Relaxed surfaces of LaScGe (I4/mmm)

Miller indices refer to the conventional cell with roughly a = 4.4 Å, c = 16.1 Å. A slab's termination, or an adsorbate's site, needn't be the most stable one. Unless it was free, the lattice is the bulk crystal's, which may come from another functional.

A (001) slab (4 Ge, 4 La and 4 Sc atoms, net moment 3.7 μB), relaxed in r2SCAN:
12
Lattice="4.371 0 0 0 4.371 0 0 0 29.6279" pbc="T T F"
La 0 0 7.936
Ge 2.186 2.186 8.767
Sc 2.186 0 10.736
Sc 0 2.186 10.736
Ge 2.186 2.186 12.647
La 0 0 13.644
La 2.186 2.186 15.984
Ge 0 0 16.981
Sc 2.186 0 18.892
Sc 0 2.186 18.892
Ge 0 0 20.861
La 2.186 2.186 21.692

A (001) slab with La2 beyond the crystal's formula (2 Ge, 4 La and 2 Sc atoms, net moment 3 μB), relaxed in r2SCAN:
8
Lattice="4.371 0 0 0 4.371 0 0 0 26.2156" pbc="T T F"
La 0 0 8.114
La 2.186 2.186 10.213
Ge 0 0 11.186
Sc 2.186 0 13.108
Sc 0 2.186 13.108
Ge 0 0 15.03
La 2.186 2.186 16.003
La 0 0 18.102

A (001) slab with La8 beyond the crystal's formula (4 Ge, 12 La and 4 Sc atoms, net moment 1.1 μB), relaxed in r2SCAN:
20
Lattice="6.1815 0 0 0 6.1815 0 0 0 28.1495" pbc="T T F"
La 3.469 3.225 7.166
La 5.804 6.045 7.164
La 2.671 0.152 8.875
La 0.419 2.939 8.878
La 3.158 3.111 11.173
La 6.114 6.162 11.171
Ge 3.07 0.007 12.168
Ge 0.019 3.084 12.169
Sc 1.546 1.546 14.075
Sc 4.636 1.545 14.077
Sc 1.545 4.637 14.075
Sc 4.636 4.636 14.075
Ge 3.072 0.009 15.981
Ge 0.02 3.083 15.981
La 3.156 3.116 16.978
La 6.116 6.157 16.978
La 2.683 0.167 19.269
La 0.408 2.921 19.269
La 3.464 3.24 20.987
La 5.81 6.031 20.984
